Relaxed structures: amorphous SiO2/HfO2 with an oxide layer of 75% Be and 25% Al

Each slab has the added oxide between SiO2 below and HfO2 above. Learned potentials melted, quenched and relaxed it. DFT then relaxed only its middle, for up to 12 steps.

A slab (Al2Be6Hf24O105Si24), relaxed in r2SCAN:
161
Lattice="10.5 0 0 0 10.5 0 0 0 28" pbc="T T F"
O 4.016 4.548 5.404
O 1.372 5.433 5.523
O 9.2 5.596 5.476
O 5.059 8.904 5.485
O 6.581 5.103 5.61
O 3.246 7.139 5.583
O 7.426 7.683 5.649
O 7.062 10.428 5.722
O 5.934 2.507 5.768
O 8.515 2.015 5.871
O 2.529 9.743 5.862
O 0.161 3.307 6.044
Si 2.9 5.617 5.991
Si 5.436 4.038 6.075
Si 7.759 6.128 6.058
O 0.315 0.647 6.174
Si 0.003 4.905 6.197
Si 3.629 8.592 6.155
Si 6.535 8.962 6.151
Si 7.073 1.446 6.301
Si 9.963 1.967 6.574
Si 1.467 10.311 6.947
O 2.956 5.472 7.617
O 5.168 4.098 7.691
O 7.894 6.068 7.669
O 0.84 8.974 7.665
O 10.377 5.223 7.796
O 3.792 8.636 7.791
O 6.391 8.9 7.79
O 7.075 1.338 7.92
O 2.117 0.875 8.02
O 9.82 1.981 8.194
O 5.305 6.587 8.15
Si 4.356 5.309 8.415
O 4.625 1.343 8.499
Si 5.158 8.145 8.532
Si 9.157 5.873 8.649
Si 10.456 8.777 9.046
Si 6.086 1.677 9.139
Si 3.138 1.317 9.185
O 9.674 7.349 9.159
O 9.402 10.052 9.193
Si 9.755 1.125 9.556
O 2.821 2.809 9.741
O 6.525 3.142 9.718
O 8.736 4.782 9.765
O 4.136 5.041 9.98
O 5.003 8.324 10.124
O 1.029 8.916 10.247
O 3.009 0.271 10.436
O 6.203 0.691 10.438
O 8.74 2.06 10.398
Si 7.971 3.491 10.386
O 0.552 0.997 10.516
Si 3.331 3.908 10.829
Si 1.541 10.268 11.005
O 6.948 6.977 11.274
Si 5.673 7.88 11.531
O 2.212 4.621 11.748
O 7.802 3.86 11.926
Si 6.348 0.364 11.986
O 4.251 3.213 11.994
Be 8.143 7.085 12.16
O 6.032 9.288 12.313
O 7.83 0.519 12.635
O 4.666 7.225 12.634
O 8.882 8.349 12.568
O 1.511 10.052 12.555
Be 8.806 9.834 12.834
Be 4.088 1.974 12.906
O 5.274 0.975 13.074
O 8.431 6.047 13.342
Si 7.87 4.507 13.368
Hf 2.786 4.234 13.634
O 2.777 2.177 13.743
Be 0.918 9.588 13.889
O 6.399 4.376 13.951
O 9.682 10.153 14.088
Si 4.364 7.257 14.229
O 8.802 3.551 14.315
O 2.976 6.434 14.366
O 0.615 8.043 14.356
Be 1.611 1.475 14.463
Hf 9.134 7.795 14.593
O 1.22 4.736 14.692
Hf 6.024 10.059 14.732
O 0.352 2.32 14.818
O 7.351 8.703 14.85
Hf 8.996 1.353 14.87
O 4.305 8.725 14.933
O 1.526 0.047 15.037
O 4.149 4.105 15.098
O 5.449 6.438 15.122
Al 10.276 3.97 15.23
Si 5.562 4.819 15.246
O 7.135 1.09 15.321
O 9.838 6.051 15.659
Hf 1.411 6.617 15.685
O 9.63 8.738 16.541
O 6.3 4.413 16.616
O 1.945 8.368 16.635
O 5.467 10.066 16.678
Hf 0.715 10.046 16.79
O 9.688 1.098 16.853
O 9.675 3.95 16.942
Be 9.345 5.513 17.064
Hf 3.783 8.941 17.197
O 2.497 0.33 17.499
O 1.814 5.725 17.459
O 4.071 7.252 18.044
O 8.893 6.516 18.055
O 7.36 1.868 18.151
Hf 9.378 2.565 18.335
Hf 6.093 3.584 18.343
Hf 6.142 0.31 18.395
O 4.73 1.983 18.431
Hf 9.26 8.321 18.448
Al 3.151 5.878 18.55
Hf 2.737 1.69 18.813
O 0.917 2.538 18.783
O 0.493 9.4 18.813
O 4.24 4.498 18.891
O 7.696 9.518 18.867
O 7.951 4.057 18.966
O 4.396 9.816 18.964
O 2.579 0.509 20.53
O 6.082 0.508 20.528
O 9.578 0.509 20.533
O 2.58 5.757 20.519
O 6.082 5.758 20.518
O 9.58 5.757 20.517
O 2.58 3.228 20.717
O 6.078 3.229 20.718
O 9.579 3.23 20.719
O 2.58 8.483 20.723
O 6.079 8.482 20.722
O 9.58 8.482 20.723
Hf 0.83 4.343 21
Hf 4.329 4.343 21.002
Hf 7.828 4.344 21
Hf 0.83 9.597 21.015
Hf 4.33 9.595 21.012
Hf 7.83 9.596 21.014
Hf 2.579 1.76 22.112
Hf 6.079 1.758 22.111
Hf 9.578 1.761 22.114
Hf 2.579 7.005 22.105
Hf 6.079 7.005 22.105
Hf 9.579 7.004 22.105
O 0.831 0.463 22.49
O 4.334 0.461 22.486
O 7.827 0.463 22.489
O 0.83 2.905 22.529
O 4.328 2.903 22.533
O 7.827 2.905 22.53
O 0.829 5.709 22.475
O 4.331 5.709 22.475
O 7.832 5.71 22.475
O 0.83 8.149 22.534
O 4.328 8.149 22.534
O 7.827 8.15 22.533

A slab (Al2Be6Hf24O105Si24), relaxed in r2SCAN:
161
Lattice="10.5 0 0 0 10.5 0 0 0 28" pbc="T T F"
O 4.233 2.712 5.326
O 6.726 3.791 5.256
O 1.91 1.123 5.716
O 9.252 4.657 5.752
Si 5.255 3.833 5.941
O 4.84 5.424 5.92
O 0.233 6.815 6.069
O 0.331 9.541 6.091
Si 3.357 1.663 6.242
Si 7.985 3.82 6.284
O 4.16 0.255 6.47
O 8.543 8.26 6.545
O 8.288 2.269 6.603
Si 10.364 5.351 6.708
Si 10.164 8.204 6.704
Si 1.011 0.326 6.817
O 1.026 4.237 6.851
O 6.202 9.382 6.944
O 4.175 7.852 7.076
Si 4.406 6.244 7.286
Si 4.647 9.438 7.323
O 10.489 1.35 7.522
O 2.946 2.609 7.523
O 5.408 3.419 7.538
Si 7.622 9.087 7.598
O 7.623 4.59 7.674
O 3.037 5.492 7.676
Si 8.918 1.454 7.841
Si 2.288 4.052 7.852
O 8.337 10.475 7.934
O 1.908 10.267 8.041
O 9.9 5.67 8.24
O 10.433 8.205 8.319
Si 6.268 4.406 8.527
O 5.475 5.844 8.494
O 4.267 9.809 8.864
O 7.386 8.302 8.983
O 8.599 2.178 9.238
Si 10.288 6.881 9.246
Si 2.769 10.187 9.369
O 1.846 4.057 9.453
O 2.681 1.186 9.933
O 6.434 3.577 9.89
O 1.259 6.823 9.997
O 9.12 7.004 10.357
Si 8.2 8.356 10.395
Si 7.635 2.603 10.458
O 2.241 9.152 10.502
O 9.104 9.639 10.531
O 7.233 1.064 10.966
Si 1.666 3.853 11.045
Si 1.841 7.764 11.212
Be 8.695 0.339 11.289
O 0.459 2.814 11.376
Si 3.111 1.496 11.451
O 4.529 0.862 11.657
O 3.012 3.128 11.677
O 7.166 8.351 11.664
O 8.084 3.366 11.776
Be 6.01 0.941 11.887
O 1.349 5.121 12.012
O 3.17 7.371 12.152
O 1.89 0.848 12.348
O 0.665 7.642 12.345
O 9.583 0.839 12.401
Si 0.443 1.609 12.458
Be 6.984 3.428 12.797
Si 0.519 6.137 12.991
O 6.12 2.168 13.142
Si 6.688 8.699 13.15
O 6.095 10.252 13.231
O 9.507 5.666 13.25
O 5.456 7.716 13.444
O 6.713 4.713 13.606
Si 3.934 7.255 13.569
Si 5.421 1.054 14.094
O 0.653 2.122 14.063
O 3.984 5.739 14.211
O 3.831 1.176 14.315
O 7.805 8.501 14.294
O 1.22 6.188 14.455
Hf 8.336 5.215 14.734
Al 5.455 4.982 14.795
O 3.331 7.989 14.927
Hf 2.443 2.32 15.122
Be 10.487 1.313 15.231
O 9.256 0.436 15.274
O 8.549 3.374 15.405
O 6.064 0.992 15.554
O 5.181 3.555 15.746
O 2.575 4.104 15.849
O 6.572 5.946 15.825
Hf 7.855 1.569 16.019
Hf 2.422 6.208 15.961
O 9.261 6.595 16.005
Hf 8.719 8.788 16.043
Be 3.63 8.553 16.345
O 0.961 1.641 16.418
O 0.036 9.068 16.678
O 4.768 9.412 16.933
O 3.457 1.844 16.999
O 4.236 5.778 17.134
O 7.645 10.108 17.103
O 2.491 8.025 17.245
Hf 4.138 3.788 17.385
O 1.072 5.693 17.455
Al 4.139 0.37 17.67
O 7.68 7.668 17.723
Hf 6.216 6.094 17.815
O 8.04 2.034 17.924
Hf 9.648 6.12 17.869
O 7.953 5.022 18.076
Hf 1.107 9.097 18.283
Hf 1.53 1.803 18.365
Hf 6.372 9.244 18.373
O 2.594 0.086 18.462
O 2.412 3.683 18.594
Be 1.286 4.728 18.66
O 5.703 4.017 18.75
O 0.121 0.492 18.924
O 5.366 0.491 18.904
O 10.25 4.101 18.924
O 5.366 7.559 18.912
O 10.375 7.603 18.968
Hf 7.806 3.358 19.127
O 1.307 2.264 20.548
O 6.557 2.267 20.548
O 1.305 5.755 20.55
O 6.556 5.757 20.55
O 1.303 9.255 20.546
O 6.553 9.26 20.544
O 4.03 2.257 20.748
O 9.278 2.258 20.742
O 4.027 5.755 20.749
O 9.277 5.757 20.746
O 4.025 9.253 20.742
O 9.276 9.259 20.736
Hf 5.139 0.505 21.03
Hf 10.391 0.508 21.028
Hf 5.144 4.007 21.036
Hf 10.394 4.008 21.032
Hf 5.139 7.505 21.032
Hf 10.39 7.507 21.029
Hf 2.555 2.254 22.135
Hf 7.805 2.256 22.132
Hf 2.554 5.752 22.137
Hf 7.805 5.757 22.135
Hf 2.552 9.251 22.133
Hf 7.804 9.257 22.128
O 1.257 0.509 22.502
O 6.508 0.511 22.501
O 1.26 4.007 22.51
O 6.511 4.01 22.511
O 1.257 7.504 22.505
O 6.509 7.512 22.503
O 3.697 0.499 22.555
O 8.949 0.505 22.553
O 3.703 4.003 22.562
O 8.953 4.006 22.555
O 3.698 7.504 22.56
O 8.95 7.51 22.554

A slab (Al2Be6Hf24O105Si24), relaxed in r2SCAN:
161
Lattice="10.5 0 0 0 10.5 0 0 0 28" pbc="T T F"
O 2.177 1.953 5.085
O 4.917 3.121 5.347
O 10.025 1.533 5.503
O 7.594 2.522 5.599
O 1.139 9.95 5.605
O 7.888 10.375 5.732
Si 1.027 1.058 5.863
Si 3.613 2.255 5.858
O 4.228 0.771 6.032
Si 8.544 1.323 6.148
O 7.317 7.693 6.129
Si 6.32 3.353 6.184
O 6.665 4.953 6.191
O 0.892 7.412 6.344
O 9.104 5.886 6.465
O 3.289 8.769 6.483
O 0.946 4.78 6.686
Si 1.653 8.799 6.652
Si 7.343 9.203 6.732
Si 7.544 6.204 6.772
Si 0.102 6.146 6.993
Si 4.272 9.977 7.001
O 5.803 9.532 7.124
O 3.107 3.1 7.158
O 1.308 1.248 7.469
O 6.145 2.661 7.662
Si 2.081 4.221 7.693
O 8.712 1.345 7.792
O 3.034 5.487 8.049
O 8.376 9.32 8.012
O 1.35 9.315 8.194
O 3.615 0.023 8.386
O 7.179 6.339 8.35
Si 2.012 0.276 8.58
O 10.498 6.438 8.573
Si 8.544 0.18 8.916
O 1.455 3.698 9.104
Si 6.077 3.072 9.253
O 5.111 4.359 9.264
Si 3.958 5.457 9.377
O 4.792 6.821 9.535
Si 6.408 6.793 9.715
O 9.863 10.455 9.779
O 7.35 0.329 9.978
O 1.668 0.923 10.02
O 7.458 3.349 9.982
O 5.219 1.967 10.125
Si 0.094 6.719 10.127
O 6.655 8.333 10.102
Si 1.574 4.296 10.614
O 2.982 5.142 10.632
O 1.304 7.689 10.623
Si 0.153 1.06 10.666
O 9.826 2.414 10.726
O 9.207 7.357 10.668
O 0.3 5.278 10.854
Be 8.61 3.273 10.952
O 6.793 5.888 11.032
Si 6.925 9.625 10.98
Si 5.302 1.37 11.599
O 5.632 10.277 11.699
O 1.634 3.253 11.825
O 0.273 0.4 12.132
O 8.049 9.265 12.096
Si 1.456 7.93 12.23
Si 9.01 7.963 12.17
O 3.795 1.342 12.28
O 8.444 4.22 12.477
Si 7.42 5.531 12.467
O 2.484 9.084 12.598
O 6.155 2.239 12.661
O 10.452 8.207 12.804
Al 2.726 2.621 12.944
O 1.889 6.541 12.933
O 8.261 6.806 13.048
Al 3.222 10.442 13.271
O 3.683 3.931 13.639
Si 0.361 0.817 13.667
O 6.346 5.206 13.658
O 1.994 1.2 13.875
O 10.099 2.216 13.911
Hf 5.615 3.218 14.297
Hf 2.698 5.72 14.448
O 4.382 6.784 14.41
Hf 9.191 3.795 14.496
O 4.383 9.991 14.482
O 10.335 10.155 14.597
Be 5.714 6.08 14.934
O 0.464 5.314 15.209
O 7.497 3.019 15.299
O 4.588 2.094 15.609
Be 9.731 6.194 15.654
Hf 4.342 8.401 15.749
Be 4.637 0.504 15.84
O 8.482 5.273 15.817
O 5.518 4.648 15.899
O 2.73 4.331 15.997
O 2.535 7.277 16.019
O 6.089 7.273 16.07
Be 10.245 10.134 16.063
O 9.778 7.484 16.35
O 10.194 3.241 16.392
O 5.902 10.256 16.554
O 0.613 0.756 16.749
O 3.341 10.142 16.672
Be 10.083 1.85 16.946
Hf 7.226 4.294 17.113
Hf 1.109 4.38 17.115
O 9.111 9.787 17.054
Hf 4.188 3.686 17.291
Hf 7.445 0.145 17.668
O 2.379 2.525 17.791
O 5.957 2.589 17.781
O 8.873 1.797 17.869
O 4.239 7.962 17.939
Hf 2.082 0.251 17.96
Hf 2.323 7.288 18.012
Hf 6.149 7.265 18.073
Hf 9.475 7.977 18.116
O 5.582 5.2 18.247
O 2.98 5.301 18.319
O 0.512 6.112 18.305
O 7.903 6.095 18.316
O 1.056 8.893 18.275
O 7.467 8.754 18.524
O 0.51 3.651 19.189
O 7.681 3.654 19.27
O 3.621 0.855 19.47
O 4.12 3.423 19.512
O 7.375 1.004 19.591
O 0.637 1.137 19.585
Hf 9.365 2.515 19.741
Hf 5.946 2.659 19.829
Hf 2.293 2.626 19.887
O 2.301 7.005 20.172
O 5.802 7.005 20.166
O 9.315 7.001 20.17
Hf 0.572 5.468 20.37
Hf 4.072 5.471 20.368
Hf 7.577 5.469 20.368
O 2.305 9.576 20.848
O 5.811 9.577 20.836
O 2.321 4.482 20.867
O 5.822 4.485 20.865
O 9.321 4.478 20.875
O 9.306 9.572 20.851
Hf 0.551 0.174 21.395
Hf 4.053 0.177 21.385
Hf 7.554 0.176 21.397
O 2.311 1.512 21.55
O 5.81 1.512 21.552
O 9.312 1.508 21.568
Hf 2.308 7.908 21.977
Hf 5.809 7.913 21.972
Hf 9.312 7.904 21.978
O 0.562 6.653 22.115
O 4.062 6.657 22.109
O 7.562 6.659 22.106
O 0.557 9.094 22.697
O 4.064 9.099 22.688
O 7.551 9.097 22.697

A slab (Al2Be6Hf24O105Si24), relaxed in r2SCAN:
161
Lattice="10.5 0 0 0 10.5 0 0 0 28" pbc="T T F"
O 7.251 0.693 5.39
O 0.292 7.362 5.42
O 4.544 0.043 5.473
O 1.915 9.595 5.545
O 9.718 9.804 5.505
O 3.735 7.748 5.615
O 0.119 4.393 5.838
O 5.562 2.706 5.863
Si 5.759 1.071 6.027
Si 0.486 8.895 5.99
Si 3.477 9.357 5.995
Si 8.717 0.44 6.121
O 9.642 1.796 6.12
O 4.323 5.068 6.12
Si 0.344 5.976 6.317
Si 3.5 6.407 6.577
Si 5.507 4.121 6.735
Si 10.071 3.192 6.832
O 1.92 6.02 6.794
O 6.832 5.11 6.867
O 9.479 6.137 7.246
O 5.866 0.78 7.623
O 8.721 3.647 7.597
O 0.529 8.757 7.624
O 3.595 9.379 7.624
O 8.28 10.356 7.593
Si 8.234 5.179 7.734
O 0.654 3.058 8.048
O 4.152 6.838 8.004
O 6.113 8.684 8.009
O 5.189 3.599 8.243
Si 6.819 10.139 8.276
Si 4.563 8.34 8.428
O 0.574 0.648 8.62
Si 0.458 9.596 8.996
Si 0.72 2.085 9.313
O 7.88 5.624 9.264
Be 4.931 4.097 9.564
O 1.671 8.984 9.867
O 9.669 9.376 9.916
O 6.843 10.234 9.887
O 4.225 8.683 9.977
O 2.096 2.342 10.14
O 4.673 5.384 10.23
O 9.961 2.224 10.311
O 4.654 2.731 10.735
Si 8.271 5.816 10.83
O 7.397 2.697 10.944
Si 2.861 8.555 10.851
O 9.011 7.207 11.11
O 9.246 4.569 11.22
Si 3.067 2.885 11.301
Si 8.967 2.989 11.299
O 2.806 7.015 11.365
Si 9.39 8.748 11.375
Si 3.803 5.742 11.51
Si 6.679 9.862 11.472
Si 5.996 2.297 11.662
O 2.816 4.422 11.714
O 7.04 5.794 11.877
O 5.964 0.746 12.039
O 5.88 8.569 11.959
O 8.222 9.674 11.999
O 2.643 9.518 12.165
O 0.138 8.736 12.4
Be 6.123 7.132 12.507
O 2.871 2.017 12.651
O 9.301 2.48 12.811
O 4.849 5.97 12.754
O 5.833 3.296 12.937
Be 6.142 4.965 12.898
Si 1.319 9.574 13.132
O 0.687 0.601 13.263
Si 10.255 1.744 13.869
O 6.788 7.354 13.966
Si 2.622 2.486 14.185
O 0.942 2.928 14.382
O 3.563 3.726 14.513
O 6.723 4.881 14.517
O 6.922 10.237 14.469
O 1.656 9.066 14.595
O 9.714 5.599 14.798
Hf 5.52 3.427 15.036
O 9.355 1.34 15.144
Hf 5.923 8.786 15.06
O 3.017 1.331 15.235
O 3.846 7.474 15.188
Be 7.748 0.745 15.27
Hf 7.955 6.315 15.257
Al 0.304 4.444 15.441
Be 2.56 8.323 15.496
O 6.599 1.909 15.713
O 7.327 8.123 16.328
O 1.651 4.988 16.442
O 4.759 4.532 16.641
Hf 3.363 6.179 16.616
O 10.054 3.51 16.741
O 4.78 9.826 16.682
O 8.073 0.124 16.867
O 1.145 0.339 17.142
O 7.659 5.62 17.099
O 2.228 7.946 17.053
Hf 3.211 0.869 17.168
Al 6.619 1.158 17.448
Hf 9.738 1.394 17.368
O 4.864 6.934 17.717
O 5.005 1.878 17.778
O 9.956 8.038 17.858
O 7.832 2.338 18.001
O 2.68 2.616 18.061
Be 6.41 6.332 18.062
Hf 8.239 8.942 18.185
Hf 1.094 3.971 18.33
Hf 1.035 9.141 18.279
Hf 8.397 4.18 18.378
Hf 4.506 3.717 18.452
Hf 4.99 8.823 18.456
O 2.979 5.099 18.78
O 6.768 7.709 18.835
O 3.108 10.024 18.79
O 6.447 10.328 18.785
O 10.28 2.537 18.888
O 6.358 4.89 18.916
O 10.057 5.219 18.906
O 9.823 10.362 18.852
O 1.247 3.897 20.511
O 4.747 3.896 20.509
O 8.244 3.898 20.512
O 1.248 9.148 20.508
O 4.745 9.145 20.51
O 8.244 9.147 20.507
O 1.247 1.174 20.704
O 4.746 1.171 20.705
O 8.245 1.174 20.703
O 1.245 6.423 20.703
O 4.746 6.42 20.704
O 8.245 6.422 20.703
Hf 2.995 0.057 20.995
Hf 6.495 0.057 20.994
Hf 9.996 0.06 20.991
Hf 2.994 5.306 20.993
Hf 6.494 5.306 20.995
Hf 9.995 5.308 20.995
Hf 1.247 2.643 22.095
Hf 4.747 2.642 22.093
Hf 8.246 2.642 22.095
Hf 1.247 7.893 22.091
Hf 4.746 7.89 22.093
Hf 8.246 7.893 22.091
O 2.996 1.493 22.522
O 6.496 1.493 22.521
O 9.996 1.495 22.519
O 2.996 3.934 22.466
O 6.493 3.933 22.467
O 9.995 3.936 22.468
O 2.995 6.742 22.518
O 6.496 6.743 22.52
O 9.996 6.746 22.519
O 2.995 9.184 22.467
O 6.496 9.184 22.466
O 9.995 9.186 22.461

A slab (Al2Be6Hf24O105Si24), relaxed in r2SCAN:
161
Lattice="10.5 0 0 0 10.5 0 0 0 28" pbc="T T F"
O 6.674 5.241 5.446
O 9.338 4.465 5.586
O 5.724 2.921 5.69
O 8.583 6.984 5.675
O 5.652 0.36 5.819
O 3.814 4.537 5.901
O 0.122 8.522 5.917
O 7.84 9.416 5.913
O 0.932 2.723 5.962
Si 5.435 4.437 6.144
Si 8.158 5.497 6.075
O 5.369 8.294 6.066
O 1.144 0.239 6.16
O 3.397 1.702 6.253
O 3.029 6.829 6.282
Si 9.041 8.372 6.331
Si 5.002 1.686 6.436
Si 0.051 3.935 6.54
Si 6.322 9.556 6.479
Si 1.845 1.586 6.663
O 1.177 5.092 6.762
O 2.973 9.179 6.807
Si 1.333 9.261 6.764
Si 2.759 5.348 6.863
Si 4.019 7.942 6.898
O 5.596 4.886 7.707
O 8.157 5.403 7.703
O 9.838 3.473 7.935
O 5.412 1.902 7.981
O 8.956 8.503 7.953
O 6.14 9.698 8.097
O 1.737 1.59 8.282
O 4.577 7.365 8.334
O 0.969 8.95 8.321
O 3.217 5.222 8.446
Si 8.679 4.283 8.753
Si 4.744 5.787 8.76
O 9.903 0.354 9.015
Si 9.995 9.21 8.966
O 7.448 3.324 9.211
Si 6.153 2.371 9.383
Si 0.798 1.151 9.526
Si 5.911 9.987 9.658
O 6.537 0.941 10.049
O 4.34 9.994 10.068
O 9.356 4.641 10.199
O 5.378 5.795 10.207
O 0.347 2.447 10.341
O 9.529 8.492 10.358
O 6.767 8.819 10.388
O 1.756 0.224 10.471
O 5.273 3.233 10.463
Si 9.938 3.471 11.191
Si 8.118 8.505 11.188
Si 3.219 10.452 11.169
Si 5.276 4.619 11.321
O 3.743 1.414 11.795
O 8.883 2.644 12.076
O 3.899 4.853 12.119
O 7.896 7.163 12.073
O 8.331 9.772 12.18
O 0.47 4.14 12.285
O 6.552 4.866 12.324
O 3.085 9.402 12.361
Si 7.009 6.234 13.106
Si 3.572 1.853 13.33
Be 9.313 2.083 13.365
O 1.988 2.19 13.535
Si 0.978 3.46 13.65
Si 8.63 9.813 13.731
Al 3.615 4.839 13.798
O 5.753 6.93 13.774
Be 3.254 9.515 13.872
O 9.448 0.67 14.021
O 4.358 3.161 14.036
O 3.986 0.561 14.205
O 9.626 8.555 14.15
O 1.896 4.601 14.35
O 8.07 5.905 14.348
Be 0.668 8.289 14.406
O 10.216 2.826 14.483
O 7.286 9.686 14.582
O 1.77 9.245 14.696
Al 9.245 6.995 14.961
Be 4.843 7.247 15.004
O 4.252 8.796 15.013
O 3.706 6.039 15.082
O 0.53 6.859 15.098
Hf 5.6 10.283 15.34
Be 10.066 1.336 15.371
Be 5 3.074 15.544
O 5.979 1.8 15.65
Hf 1.92 5.808 16.169
O 0.811 0.863 16.332
O 8.857 1.192 16.456
O 3.708 3.452 16.519
O 6.073 4.171 16.474
O 5.639 7.175 16.541
O 8.652 7.301 16.578
Hf 2.213 9.472 16.613
O 3.368 0.629 16.805
O 1.069 4.025 16.765
O 8.602 4.171 16.864
Hf 7.404 2.505 17.003
Hf 7.166 5.856 17.03
O 2.73 7.548 16.959
Hf 2.061 2.306 17.124
O 5.938 10.061 17.285
O 0.564 9.233 17.77
O 0.522 6.103 17.893
Hf 9.856 0.603 18.147
Hf 4.72 4.045 18.225
Hf 10.085 4.242 18.216
Hf 4.402 7.337 18.151
Hf 4.696 0.612 18.332
Hf 9.757 7.679 18.257
O 5.886 2.32 18.38
O 0.568 2.294 18.513
O 3.336 5.633 18.562
O 5.886 5.749 18.573
O 8.53 2.225 18.732
O 8.572 5.896 18.733
O 3.593 9.275 18.657
O 8.701 9.407 18.737
O 3.322 2.342 18.761
O 4.525 0.545 20.356
O 9.777 0.554 20.36
O 4.519 4.049 20.351
O 9.771 4.063 20.357
O 4.527 7.544 20.359
O 9.779 7.568 20.368
O 1.99 4.052 20.544
O 1.996 0.552 20.552
O 7.246 0.553 20.556
O 7.243 4.058 20.551
O 1.997 7.554 20.555
O 7.249 7.557 20.563
Hf 3.106 2.303 20.833
Hf 8.356 2.307 20.837
Hf 3.11 5.801 20.834
Hf 8.361 5.807 20.847
Hf 3.112 9.302 20.839
Hf 8.365 9.307 20.851
Hf 0.523 0.556 21.945
Hf 5.772 0.55 21.944
Hf 0.522 4.055 21.94
Hf 5.768 4.051 21.939
Hf 5.773 7.549 21.947
Hf 0.528 7.557 21.951
O 4.471 2.302 22.309
O 9.722 2.314 22.311
O 4.475 5.794 22.312
O 9.73 5.811 22.32
O 4.476 9.298 22.317
O 9.728 9.315 22.331
O 1.666 2.306 22.363
O 6.913 2.303 22.362
O 1.672 5.801 22.362
O 6.918 5.8 22.372
O 1.671 9.307 22.368
O 6.918 9.303 22.373

A slab (Al2Be6Hf24O105Si24), relaxed in r2SCAN:
161
Lattice="10.5 0 0 0 10.5 0 0 0 28" pbc="T T F"
O 9.456 5.36 5.377
O 6.75 5.894 5.398
O 4.896 7.964 5.372
O 4.37 0.25 5.673
O 0.571 7.324 5.673
O 1.628 4.806 5.759
O 4.18 5.397 5.83
O 2.514 9.02 5.774
Si 5.356 6.507 5.991
O 6.089 2.103 6.139
O 3.513 2.834 6.118
Si 0.357 5.767 6.112
Si 4.083 9.208 6.097
O 0.042 10.028 6.127
Si 8.049 5.33 6.203
Si 1.043 8.726 6.333
Si 3.06 4.377 6.431
Si 4.574 1.642 6.491
O 7.927 3.803 6.712
O 8.487 1.21 6.908
Si 7.349 2.369 7.12
Si 9.803 0.37 7.331
O 8.207 6.273 7.524
O 5.62 6.753 7.574
O 0.142 5.611 7.733
O 4.476 9.098 7.678
O 1.114 8.47 7.925
O 0.369 1.413 8.035
O 4.504 1.344 8.095
O 2.906 4.525 8.055
Si 4.758 7.742 8.511
O 9.441 9.755 8.459
Si 9.351 6.058 8.638
O 6.78 2.412 8.656
O 3.315 7.041 8.678
Si 0.017 8.71 9.083
Si 2.805 5.628 9.232
Si 5.418 1.853 9.327
O 9.591 7.45 9.402
Si 0.374 1.672 9.69
O 9.224 5.014 9.845
O 0.49 3.246 9.914
O 1.367 5.708 9.942
O 5.47 7.891 9.952
O 4.693 2.982 10.205
O 5.73 0.68 10.37
O 9.55 0.957 10.352
O 3.851 5.38 10.423
O 0.975 8.942 10.383
Si 0.192 4.701 10.509
O 1.605 1.151 10.647
Si 4.718 4.261 11.159
O 6.237 4.851 11.306
Si 5.023 8.187 11.472
O 3.413 8.339 11.495
Si 1.848 8.695 11.718
Si 6.153 0.454 11.916
Si 9.229 0.49 11.907
O 5.994 9.337 12.017
O 0.276 4.918 12.072
O 7.692 0.892 12.171
Si 1.404 1.1 12.287
O 9.464 9.481 12.437
O 4.127 4.121 12.63
Si 6.602 5.771 12.564
O 5.462 7.04 12.632
O 1.767 10.031 12.643
O 10.347 1.373 12.703
O 1.104 7.561 12.697
Be 1.033 5.941 12.837
O 8.06 6.315 12.818
O 5.278 1.105 13.079
O 2.236 2.141 13.123
Al 2.859 3.621 13.651
Al 10.384 8.66 13.674
O 6.392 4.965 13.981
O 1.827 5.127 14.054
Be 5.638 7.957 14.111
O 4.819 9.132 14.469
O 9.564 7.439 14.68
Hf 8.198 5.979 14.867
Hf 5.317 0.416 15.002
O 9.846 4.771 14.957
O 6.636 7.419 15.117
O 3.666 3.237 15.181
O 0.529 9.288 15.189
O 6.49 2.23 15.333
Si 0.853 4.995 15.385
Hf 5.523 3.997 15.491
Be 7.766 2.698 16.066
O 7.57 4.291 16.32
O 1.474 3.915 16.399
O 4.016 0.75 16.484
O 0.977 6.255 16.466
Hf 10.393 8.045 16.519
O 6.487 10.121 16.523
O 5.078 5.73 16.615
O 8.581 1.77 16.935
O 8.291 6.798 16.92
Hf 2.827 2.44 17.024
O 0.976 1.549 17.113
Hf 6.265 7.728 17.126
O 4.882 3.135 17.403
O 4.327 8.458 17.617
Be 9.942 2.26 17.66
O 1.644 8.668 17.71
O 9.637 9.455 17.742
Be 2.932 7.819 17.905
O 9.908 3.843 18.133
Hf 8.055 0.119 18.154
Hf 4.859 10.322 18.194
Be 6.076 2.719 18.275
Hf 1.095 5.07 18.304
Hf 8.245 5.166 18.27
Hf 1.017 10.491 18.345
Hf 4.683 4.969 18.424
O 2.804 3.858 18.534
O 6.643 9.156 18.637
O 2.964 0.891 18.734
O 2.924 6.453 18.69
O 6.328 1.299 18.756
O 6.601 3.991 18.827
O 10.011 6.334 18.82
O 6.369 6.457 18.755
O 9.857 1.18 18.908
O 1.18 0.001 20.447
O 4.69 0.002 20.449
O 1.18 5.252 20.448
O 4.687 5.253 20.45
O 8.181 0 20.452
O 8.181 5.249 20.451
O 1.179 2.525 20.64
O 4.682 2.527 20.642
O 8.179 2.525 20.648
O 1.182 7.776 20.64
O 4.684 7.777 20.643
O 8.182 7.775 20.645
Hf 2.932 1.413 20.931
Hf 6.431 1.409 20.937
Hf 9.929 1.41 20.934
Hf 2.932 6.662 20.931
Hf 6.433 6.66 20.935
Hf 9.931 6.661 20.933
Hf 1.181 3.996 22.029
Hf 4.682 3.996 22.032
Hf 8.18 3.996 22.035
Hf 1.183 9.246 22.03
Hf 4.685 9.246 22.032
Hf 8.184 9.245 22.035
O 2.933 0.039 22.4
O 6.432 0.036 22.41
O 9.932 0.038 22.407
O 2.93 5.288 22.401
O 6.431 5.286 22.409
O 9.93 5.288 22.406
O 2.929 2.848 22.456
O 6.428 2.846 22.462
O 9.932 2.848 22.459
O 2.932 8.098 22.457
O 6.433 8.095 22.461
O 9.935 8.098 22.458
